Relaxed structures: I-42d ZnGeAs2(110) on Pa-3 SrN2O6(110)

2 cells of ZnGeAs2(110) on 1 of SrN2O6(110), with [1-10] along [001]; the film is strained by −2.7% and −3.9% in the plane and +2.1% along its normal. The learned potential PET-MAD placed the film on the substrate, for up to three pairs of terminations. DFT then relaxed up to 6 Å on each side of the interface, with the rest of the substrate held and the rest of the film rigid, and the same atoms of each slab alone.

The strained slab of I-42d ZnGeAs2(110) alone (48 As, 24 Ge and 24 Zn atoms), relaxed in r2SCAN+rVV10:
96
Lattice="7.684 0 0 0 10.8668 0 0 0 38.4" pbc="T T F"
As 4.136 0.081 7.551
As 0.294 5.514 7.55
As 0.325 0.037 7.827
As 4.166 5.471 7.826
Ge 2.32 1.223 8.391
Zn 6.005 1.266 8.421
Zn 2.163 6.7 8.42
Ge 6.162 6.657 8.391
Zn 0.267 4.532 9.846
Zn 4.109 9.965 9.846
As 2.128 2.978 10.019
Ge 4.107 4.345 9.983
As 5.97 8.411 10.019
Ge 0.265 9.777 9.983
As 6.095 3.003 10.053
As 2.253 8.436 10.053
As 0.295 0.231 12.035
As 4.147 0.272 12.024
As 0.305 5.705 12.024
As 4.137 5.664 12.035
Zn 2.199 1.665 12.081
Ge 6.083 1.679 12.075
Ge 2.241 7.112 12.075
Zn 6.041 7.098 12.081
As 2.219 2.988 14.102
As 6.057 2.996 14.09
Ge 0.297 4.401 14.095
Zn 4.136 4.403 14.095
As 2.215 8.43 14.09
As 6.061 8.422 14.102
Zn 0.294 9.837 14.095
Ge 4.139 9.834 14.095
As 0.295 0.278 16.141
As 4.141 0.274 16.13
Ge 2.22 1.684 16.139
Zn 6.058 1.688 16.134
As 0.299 5.707 16.13
As 4.137 5.711 16.141
Zn 2.216 7.121 16.134
Ge 6.062 7.117 16.139
As 2.215 2.996 18.172
As 6.061 2.988 18.183
Zn 0.294 4.403 18.177
Ge 4.139 4.401 18.176
As 2.219 8.422 18.183
As 6.057 8.43 18.172
Ge 0.297 9.834 18.176
Zn 4.136 9.837 18.177
As 0.299 0.274 20.212
As 4.137 0.278 20.223
Zn 2.216 1.688 20.216
Ge 6.062 1.684 20.22
As 0.295 5.711 20.223
As 4.141 5.707 20.212
Ge 2.22 7.117 20.22
Zn 6.058 7.121 20.216
As 2.219 2.988 22.265
As 6.057 2.996 22.253
Ge 0.297 4.401 22.258
Zn 4.136 4.403 22.259
As 2.215 8.43 22.253
As 6.061 8.422 22.265
Zn 0.294 9.837 22.259
Ge 4.139 9.834 22.258
As 0.295 0.278 24.305
As 4.141 0.274 24.294
Ge 2.22 1.684 24.302
Zn 6.058 1.688 24.298
As 0.299 5.707 24.294
As 4.137 5.711 24.305
Zn 2.216 7.121 24.298
Ge 6.062 7.117 24.302
As 6.054 2.958 26.344
Zn 0.283 4.382 26.308
Ge 4.152 4.401 26.325
As 2.212 8.391 26.344
Ge 0.31 9.834 26.325
Zn 4.126 9.815 26.308
As 2.223 2.984 26.37
As 6.065 8.418 26.37
As 0.317 0.298 28.335
As 4.159 5.731 28.335
As 4.06 0.256 28.36
Ge 6.014 1.637 28.407
As 0.218 5.689 28.36
Ge 2.172 7.071 28.407
Zn 2.201 1.798 28.561
Zn 6.043 7.231 28.561
Ge 0.397 3.943 29.997
Zn 4.08 4.008 29.984
Zn 0.238 9.442 29.984
Ge 4.239 9.376 29.997
As 6.087 2.763 30.559
As 2.245 8.197 30.559
As 2.216 2.812 30.843
As 6.058 8.246 30.843
